Relaxed structures: C2F4

In C2F4 at 2 GPa, every F atom was replaced by Cl, Br or I. Each began in the structure of C2F4, and the atoms and the lattice relaxed at 2 GPa within its symmetry.

C2F4 (P21/c), at 2 GPa, relaxed in rev-vdW-DF2 (Quantum ESPRESSO):
{"group": "P2_1/c", "cell": {"a": 4.328, "b": 5.772, "c": 6.085, "beta": 118.43}, "sites": [["C", "4e", 0.1232, 0.0297, 0.1135], ["F", "4e", 0.1032, 0.5177, 0.8207], ["F", "4e", 0.4145, 0.144, 0.1572]]}

C2Cl4 (P21/c), at 2 GPa, relaxed in HSE06+D3 (VASP):
{"group": "P2_1/c", "cell": {"a": 5.197, "b": 7.473, "c": 7.147, "beta": 118.65}, "sites": [["C", "4e", 0.1083, 0.0205, 0.0974], ["Cl", "4e", 0.1128, 0.558, 0.821], ["Cl", "4e", 0.3914, 0.1541, 0.1345]]}

C2Cl4 (P21/c), at 2 GPa, relaxed in rev-vdW-DF2 (Quantum ESPRESSO):
{"group": "P2_1/c", "cell": {"a": 5.202, "b": 7.148, "c": 7.128, "beta": 119.2}, "sites": [["C", "4e", 0.1104, 0.0207, 0.0994], ["Cl", "4e", 0.1094, 0.5588, 0.8263], ["Cl", "4e", 0.4047, 0.1562, 0.1397]]}

C2Cl4 (P21/c), at 2 GPa, relaxed in r2SCAN+D3(BJ) (VASP):
{"group": "P2_1/c", "cell": {"a": 5.2, "b": 7.141, "c": 7.131, "beta": 119.34}, "sites": [["C", "4e", 0.1097, 0.0208, 0.0993], ["Cl", "4e", 0.1075, 0.5571, 0.8237], ["Cl", "4e", 0.4021, 0.155, 0.1405]]}

C2Br4 (P21/c), at 2 GPa, relaxed in HSE06+D3 (VASP):
{"group": "P2_1/c", "cell": {"a": 5.447, "b": 7.989, "c": 7.534, "beta": 118.69}, "sites": [["Br", "4e", 0.1188, 0.5659, 0.827], ["Br", "4e", 0.3983, 0.1601, 0.1309], ["C", "4e", 0.1043, 0.0188, 0.0917]]}

C2Br4 (P21/c), at 2 GPa, relaxed in rev-vdW-DF2 (Quantum ESPRESSO):
{"group": "P2_1/c", "cell": {"a": 5.499, "b": 7.619, "c": 7.533, "beta": 119.47}, "sites": [["Br", "4e", 0.1155, 0.5678, 0.8323], ["Br", "4e", 0.411, 0.162, 0.1362], ["C", "4e", 0.1061, 0.0188, 0.0935]]}

C2Br4 (P21/c), at 2 GPa, relaxed in r2SCAN+D3(BJ) (VASP):
{"group": "P2_1/c", "cell": {"a": 5.511, "b": 7.621, "c": 7.549, "beta": 119.56}, "sites": [["Br", "4e", 0.1132, 0.5656, 0.8292], ["Br", "4e", 0.4074, 0.1602, 0.137], ["C", "4e", 0.1051, 0.0188, 0.0933]]}

C2I4 (P21/c), at 2 GPa, relaxed in HSE06+D3 (VASP):
{"group": "P2_1/c", "cell": {"a": 5.87, "b": 8.558, "c": 8.086, "beta": 119.7}, "sites": [["C", "4e", 0.1, 0.017, 0.0861], ["I", "4e", 0.1257, 0.5737, 0.833], ["I", "4e", 0.4075, 0.1645, 0.1305]]}

C2I4 (P21/c), at 2 GPa, relaxed in rev-vdW-DF2 (Quantum ESPRESSO):
{"group": "P2_1/c", "cell": {"a": 5.951, "b": 8.203, "c": 8.124, "beta": 120.56}, "sites": [["C", "4e", 0.1008, 0.017, 0.0874], ["I", "4e", 0.1214, 0.5758, 0.8371], ["I", "4e", 0.4192, 0.1663, 0.1358]]}

C2I4 (P21/c), at 2 GPa, relaxed in r2SCAN+D3(BJ) (VASP):
{"group": "P2_1/c", "cell": {"a": 5.967, "b": 8.235, "c": 8.153, "beta": 120.42}, "sites": [["C", "4e", 0.0999, 0.0169, 0.087], ["I", "4e", 0.1199, 0.5742, 0.8334], ["I", "4e", 0.4139, 0.1644, 0.1356]]}
